Relaxed point defects in Ca3MgO4 (Cmmm)

Each is one defect in a periodic cell, named by the atoms that it adds and removes. Nearby atoms may have rearranged, and its site needn't be the most stable one. Unless it was free, the lattice is the bulk crystal's, which may come from another functional.

One interstitial O atom (Ca27Mg9O37, charge -2), relaxed in r2SCAN:
73
Lattice="0 9.3293 -3.3015 0 0 -9.9046 -9.9036 4.6647 0" pbc="T T T"
Ca -1.642 6.934 -11.549
O -4.848 9.299 -11.527
O -1.757 9.304 -11.524
Ca -8.257 11.637 -11.512
Ca -4.967 11.658 -11.539
O -8.426 9.287 -11.449
Mg -6.5 4.564 -9.967
O -0.005 2.393 -9.851
Ca -3.274 4.593 -9.923
O -6.616 6.917 -9.907
O -0.011 6.974 -9.906
O -3.303 7.053 -9.908
Mg -9.896 9.218 -9.925
Ca -6.609 9.282 -9.91
Mg -3.303 9.308 -9.902
O -6.595 11.63 -9.902
O -3.301 2.242 -9.824
Ca -9.698 4.621 -9.79
O -8.428 9.318 -8.35
O -5.039 4.643 -8.273
Ca -8.254 6.983 -8.251
Ca -4.961 6.96 -8.273
Ca -1.644 6.965 -8.267
O -4.846 9.315 -8.288
O -1.756 9.321 -8.283
Ca -8.253 11.655 -8.297
Ca -1.64 2.332 -8.231
O -1.564 4.646 -8.233
O -8.081 4.649 -8.148
Mg -3.303 9.339 -6.86
O -3.305 7.001 -6.709
Ca -6.807 9.343 -6.719
O -9.893 11.57 -6.651
O -6.619 11.756 -6.657
O -3.304 2.234 -6.6
Ca -9.899 4.666 -6.596
Ca -3.332 4.706 -6.576
Mg -6.601 4.762 -6.569
O -6.595 6.923 -6.646
O -9.896 7.015 -6.6
Mg -0.117 4.755 -6.532
Ca -4.968 2.351 -4.963
Ca -1.634 2.351 -4.96
O -8.072 4.679 -5.05
O -5.057 4.695 -4.958
O -1.629 4.699 -4.967
Ca -8.19 7.058 -4.964
Ca -1.733 7.31 -4.95
O -8.625 9.34 -4.973
O -0.821 9.365 -4.957
Ca -4.914 11.387 -4.952
Ca -8.254 11.645 -4.952
Ca -4.872 7.306 -4.944
O -3.3 9.18 -4.945
O -5.783 9.353 -4.946
O -3.305 2.242 -3.38
Ca -9.687 4.654 -3.418
Mg -0.118 4.657 -3.362
O -9.89 7.091 -3.354
Mg -6.5 4.644 -3.273
Ca -3.307 4.647 -3.306
O -6.619 6.895 -3.256
O -9.895 11.551 -3.256
O -3.302 6.969 -3.197
Ca -6.825 9.309 -3.186
O -6.622 11.74 -3.247
Mg -3.303 9.331 -3.034
Ca -1.695 2.061 -1.656
O -7.885 4.622 -1.642
O -4.975 4.579 -1.631
O -1.552 4.584 -1.646
Ca -8.323 6.904 -1.641
Ca -4.97 6.933 -1.648

One interstitial O atom (Ca27Mg9O37, charge +2), loosely relaxed in r2SCAN:
73
Lattice="0 9.3293 -3.3015 0 0 -9.9046 -9.9036 4.6647 0" pbc="T T T"
Ca -4.961 11.65 -11.559
Ca -4.954 7 -11.535
Ca -1.652 6.999 -11.536
O -8.372 9.329 -11.523
O -4.851 9.329 -11.527
O -1.751 9.327 -11.523
Ca -8.251 11.671 -11.529
Mg -3.3 9.335 -9.989
O -3.303 2.275 -9.892
Mg -6.601 4.655 -9.898
Ca -3.302 4.67 -9.884
O -6.614 6.929 -9.894
O -9.901 7.081 -9.883
O -3.303 7.079 -9.878
Mg -9.898 9.321 -9.882
Ca -6.617 9.344 -9.881
O -9.895 11.591 -9.89
O -6.61 11.754 -9.895
Ca -9.853 4.667 -9.841
Ca -1.644 2.32 -8.255
Ca -5.011 6.991 -8.291
Ca -1.599 6.995 -8.29
O -4.86 9.355 -8.257
O -1.748 9.359 -8.254
O -8.136 4.676 -8.22
O -5.049 4.664 -8.233
O -1.545 4.664 -8.236
Ca -8.254 7.012 -8.229
O -8.357 9.338 -8.23
Ca -8.251 11.669 -8.229
Mg -3.31 9.656 -6.972
O -3.297 6.703 -6.722
O -3.304 2.196 -6.588
Ca -3.302 4.484 -6.592
Ca -9.891 4.684 -6.577
Mg -6.602 4.684 -6.589
Mg 0 4.682 -6.593
O -6.587 6.928 -6.583
O -0.02 6.936 -6.586
O -9.896 7.088 -6.597
Ca -6.614 9.338 -6.566
O -6.604 11.745 -6.582
O -3.294 7.958 -6.044
Ca -5.01 2.373 -4.961
Ca -1.595 2.374 -4.962
O -8.164 4.669 -4.925
O -5.055 4.665 -4.94
O -1.554 4.666 -4.938
Ca -8.256 6.998 -4.931
Ca -5.004 6.975 -4.873
Ca -1.593 6.97 -4.87
O -8.365 9.33 -4.928
Ca -8.255 11.657 -4.933
O -4.973 9.365 -4.815
O -1.657 9.366 -4.792
Ca 0 0.005 -3.263
O -3.305 2.284 -3.324
O -0.005 2.415 -3.279
Mg -6.623 4.671 -3.258
Ca -3.307 4.674 -3.278
O -6.622 6.908 -3.265
O -3.305 7.056 -3.268
Mg -9.897 9.33 -3.258
Mg -3.298 9.326 -3.283
O -9.887 11.577 -3.262
O -6.61 11.753 -3.282
Ca -6.65 9.336 -3.239
Ca -4.957 2.356 -1.627
Ca -1.65 2.356 -1.627
O -8.145 4.66 -1.628
O -5.06 4.67 -1.626
O -1.542 4.668 -1.63
Ca -8.263 6.99 -1.624

One interstitial O atom (Ca27Mg9O37, charge -1, atomic moments summing to 0.9 μB), loosely relaxed in r2SCAN:
73
Lattice="0 9.3293 -3.3015 0 0 -9.9046 -9.9036 4.6647 0" pbc="T T T"
Ca -1.638 6.944 -11.545
O -8.404 9.302 -11.483
O -4.848 9.309 -11.523
O -1.761 9.309 -11.524
Ca -8.26 11.643 -11.534
Ca -4.971 11.667 -11.541
O -0.002 2.39 -9.879
Mg -6.543 4.59 -9.946
Ca -3.284 4.611 -9.915
O -6.611 6.914 -9.907
O -0.004 6.949 -9.905
O -3.304 7.053 -9.906
Mg -9.9 9.248 -9.919
Ca -6.611 9.295 -9.905
Mg -3.303 9.31 -9.903
O -6.605 11.67 -9.905
Ca -9.9 13.989 -9.902
O -3.301 2.254 -9.831
Ca -9.75 4.631 -9.83
O -5.047 4.648 -8.271
Ca -8.253 6.981 -8.254
Ca -4.968 6.964 -8.266
Ca -1.639 6.965 -8.263
O -8.402 9.313 -8.32
O -4.845 9.32 -8.286
O -1.757 9.322 -8.284
Ca -8.253 11.647 -8.276
Ca -1.635 2.338 -8.236
O -8.109 4.649 -8.183
O -1.557 4.649 -8.24
Mg -3.301 9.344 -6.901
O -3.305 7.008 -6.679
Ca -6.758 9.328 -6.677
O -3.303 2.237 -6.6
Mg -6.606 4.718 -6.584
Ca -3.322 4.679 -6.591
Mg -0.066 4.714 -6.556
O -6.603 6.907 -6.625
O -9.895 7.037 -6.601
O -9.895 11.557 -6.628
O -6.612 11.745 -6.629
Ca -4.974 2.354 -4.965
Ca -1.629 2.352 -4.962
O -8.101 4.661 -5.022
O -5.054 4.691 -4.953
O -1.591 4.694 -4.964
Ca -8.222 7.013 -4.958
Ca -1.699 7.146 -4.953
O -8.503 9.326 -4.962
O -1.09 9.322 -4.956
Ca -4.92 11.497 -4.953
Ca -8.258 11.648 -4.951
Ca -4.908 7.141 -4.946
O -5.514 9.319 -4.948
O -3.301 9.277 -4.95
O -3.304 2.258 -3.377
Ca -9.741 4.649 -3.375
Mg -6.537 4.646 -3.279
Ca -3.304 4.643 -3.301
Mg -0.072 4.651 -3.334
O -6.613 6.89 -3.277
O -9.896 7.074 -3.326
O -9.902 11.546 -3.277
O -6.616 11.733 -3.275
O -3.301 6.993 -3.225
Ca -6.769 9.31 -3.228
Mg -3.306 9.336 -3
Ca -1.687 2.171 -1.656
O -8.006 4.638 -1.643
O -5.015 4.602 -1.635
O -1.554 4.602 -1.648
Ca -4.971 6.947 -1.645
Ca -8.285 6.951 -1.644

One interstitial O atom (Ca27Mg9O37, charge +1, atomic moments summing to 0.9 μB), loosely relaxed in r2SCAN:
73
Lattice="0 9.3293 -3.3015 0 0 -9.9046 -9.9036 4.6647 0" pbc="T T T"
Ca -4.965 11.651 -11.56
Ca -4.958 7 -11.534
Ca -1.65 7 -11.531
O -8.372 9.333 -11.521
O -4.856 9.328 -11.523
O -1.746 9.327 -11.524
Ca -8.252 11.674 -11.527
Mg -3.298 9.339 -9.991
O -3.303 2.267 -9.894
Mg -6.603 4.65 -9.894
Ca -3.301 4.67 -9.883
O -6.614 6.927 -9.893
O -9.899 7.08 -9.883
O -3.305 7.083 -9.875
Mg -9.898 9.318 -9.884
Ca -6.623 9.342 -9.886
O -9.896 11.591 -9.89
O -6.609 11.746 -9.894
Ca -9.854 4.668 -9.843
Ca -1.639 2.322 -8.256
Ca -5.015 6.989 -8.297
Ca -1.592 6.992 -8.295
O -4.86 9.356 -8.257
O -1.748 9.359 -8.252
O -8.139 4.68 -8.216
O -5.045 4.664 -8.237
O -1.552 4.665 -8.235
Ca -8.254 7.017 -8.23
O -8.351 9.344 -8.225
Ca -8.255 11.675 -8.231
Mg -3.308 9.664 -6.975
O -3.305 6.708 -6.719
O -3.304 2.2 -6.589
Ca -3.302 4.483 -6.593
Ca -9.888 4.677 -6.58
Mg -6.605 4.678 -6.599
Mg 0.001 4.674 -6.597
O -6.578 6.933 -6.582
O -0.026 6.934 -6.582
O -9.892 7.08 -6.595
Ca -6.617 9.332 -6.567
O -6.603 11.74 -6.581
O -3.3 7.966 -6.043
Ca -5.012 2.378 -4.963
Ca -1.593 2.38 -4.967
O -8.163 4.674 -4.92
O -5.054 4.666 -4.943
O -1.559 4.668 -4.939
Ca -8.253 7.003 -4.931
Ca -5.014 6.965 -4.864
Ca -1.592 6.965 -4.866
O -8.364 9.334 -4.928
Ca -8.254 11.661 -4.931
O -4.951 9.362 -4.81
O -1.659 9.364 -4.805
O -3.303 2.286 -3.325
O -0.006 2.409 -3.281
Ca -9.896 4.665 -3.264
Mg -6.623 4.667 -3.257
Ca -3.307 4.674 -3.28
O -6.621 6.911 -3.264
O -3.303 7.052 -3.27
Mg -9.9 9.324 -3.259
Mg -3.296 9.327 -3.279
O -9.892 11.576 -3.265
O -6.612 11.745 -3.285
Ca -6.653 9.332 -3.239
Ca -4.962 2.361 -1.625
Ca -1.642 2.361 -1.622
O -8.145 4.662 -1.625
O -5.056 4.67 -1.626
O -1.551 4.671 -1.632
Ca -8.262 6.995 -1.623

One interstitial O atom (Ca54Mg18O73), relaxed in r2SCAN:
145
Lattice="9.9036 -4.6647 6.6031 9.9036 4.6647 -6.6031 -6.6024 9.3293 6.6031" pbc="T T T"
O 8.152 4.663 -4.957
O 6.605 2.421 -3.308
O 13.241 2.374 -3.282
Mg 6.545 4.672 -3.299
O 6.599 6.912 -3.299
Ca 9.731 4.666 -3.193
Ca 11.556 2.349 -1.661
Ca 4.967 2.351 -1.665
O 5.043 4.671 -1.67
O 4.846 9.336 -1.658
Ca 8.244 2.317 -1.638
Ca 14.872 2.313 -1.644
O 8.103 4.666 -1.588
Ca 4.944 7.003 -1.646
Ca 8.239 7.015 -1.632
O 11.671 4.665 -1.529
Ca 13.189 0.001 -0.002
O 16.51 2.243 -0.001
O 3.336 2.289 -0.027
O 9.902 2.258 0
O 6.607 2.397 0
O 13.209 2.4 0.005
Ca 3.302 4.657 -0.008
Mg 6.601 4.669 0.009
Ca 9.904 4.667 0.041
Mg 13.184 4.664 0.048
O 6.595 6.935 0.005
O 3.301 7.076 0
O 9.901 7.071 -0.003
Mg 3.3 9.342 0.002
Ca 6.598 9.342 0.002
O 3.281 11.589 -0.012
O 1.793 0 0.915
O 4.891 -0.001 1.648
O 8.364 -0.001 1.646
O 11.451 -0.001 1.648
O 14.95 0 1.648
Ca 1.658 2.273 1.648
Ca 4.959 2.326 1.647
O 1.551 4.632 1.641
O 5.06 4.67 1.636
O 14.751 4.662 1.646
Ca 1.655 6.988 1.644
Ca 4.949 7.008 1.65
Ca 11.553 7 1.643
O 1.743 9.328 1.648
O 4.848 9.363 1.65
Ca 1.647 11.655 1.645
Ca 4.956 11.721 1.648
Ca 8.255 2.335 1.653
Ca 11.553 2.329 1.652
Ca 14.852 2.334 1.652
O 8.15 4.666 1.672
O 11.656 4.665 1.684
Ca 8.248 7.002 1.651
O 8.361 9.33 1.654
O 1.798 0 2.387
O 9.904 -2.256 3.294
Ca 6.629 0.004 3.292
Mg 9.911 -0.001 3.297
Ca 13.191 -0.002 3.297
O 3.339 2.292 3.322
O 9.904 2.253 3.302
O -0.021 2.402 3.304
O 6.613 2.408 3.303
O 13.203 2.405 3.302
Mg 0.009 4.643 3.291
Ca 3.307 4.659 3.288
Mg 6.6 4.669 3.294
Ca 9.899 4.66 3.312
Mg 13.199 4.666 3.31
Ca 16.501 4.666 3.3
O 0.01 6.918 3.288
O 6.6 6.926 3.299
O 13.203 6.924 3.296
O 3.303 7.077 3.293
O 9.897 7.062 3.291
Ca 0.006 9.327 3.296
Mg 3.303 9.342 3.297
Ca 6.6 9.337 3.301
Mg 9.902 9.327 3.286
O 3.28 11.59 3.305
Mg 3.439 -0.001 3.491
Ca 8.245 -2.318 4.93
O 8.354 -0.001 4.949
O 11.451 -0.006 4.943
Ca 1.654 2.317 4.94
O -1.55 4.66 4.946
O 1.551 4.659 4.937
O 5.061 4.671 4.943
Ca -1.627 6.972 4.933
Ca 1.657 6.994 4.939
Ca 4.951 7 4.943
Ca 8.247 6.996 4.945
Ca 11.54 6.98 4.929
O -1.726 9.328 4.936
O 1.75 9.328 4.949
O 11.405 9.328 4.878
Ca 11.558 -2.348 4.953
O 4.879 -0.001 4.96
Ca 8.259 2.329 4.954
Ca 11.555 2.33 4.954
Ca 4.973 2.353 4.962
O 8.153 4.662 4.959
O 11.648 4.662 4.956
Ca -4.95 7.012 4.953
O 4.845 9.335 4.953
O 8.344 9.324 4.968
Mg -3.172 9.327 6.409
Ca 13.031 9.329 6.483
O 9.885 -2.26 6.592
Ca 6.607 -0.001 6.604
Mg 9.912 -0.016 6.597
O 3.307 2.262 6.606
O 9.907 2.253 6.602
O 6.612 2.403 6.603
Mg 0.006 4.661 6.597
Ca 3.301 4.662 6.58
Mg 6.601 4.669 6.592
Ca 9.903 4.661 6.602
O 0.012 6.92 6.592
O 6.602 6.924 6.597
O -3.265 7.043 6.573
O 3.303 7.074 6.593
O 9.901 7.081 6.595
Ca 0.026 9.323 6.605
Mg 3.308 9.33 6.599
Mg 9.847 9.323 6.595
O 8.351 -0.005 8.25
Ca 4.955 2.328 8.25
Ca 8.259 2.325 8.247
O 1.552 4.664 8.225
O 5.058 4.664 8.214
Ca -1.644 7.002 8.247
Ca 1.656 6.993 8.242
Ca 4.951 6.998 8.244
Ca 8.25 6.995 8.246
Ca 8.25 -2.328 8.252
O 8.152 4.663 8.251
Mg 6.587 4.662 9.85
O 6.611 2.397 9.893
Ca 3.306 4.665 9.855
O 0.006 6.93 9.895
O 6.607 6.927 9.891
O 5.07 4.665 11.429
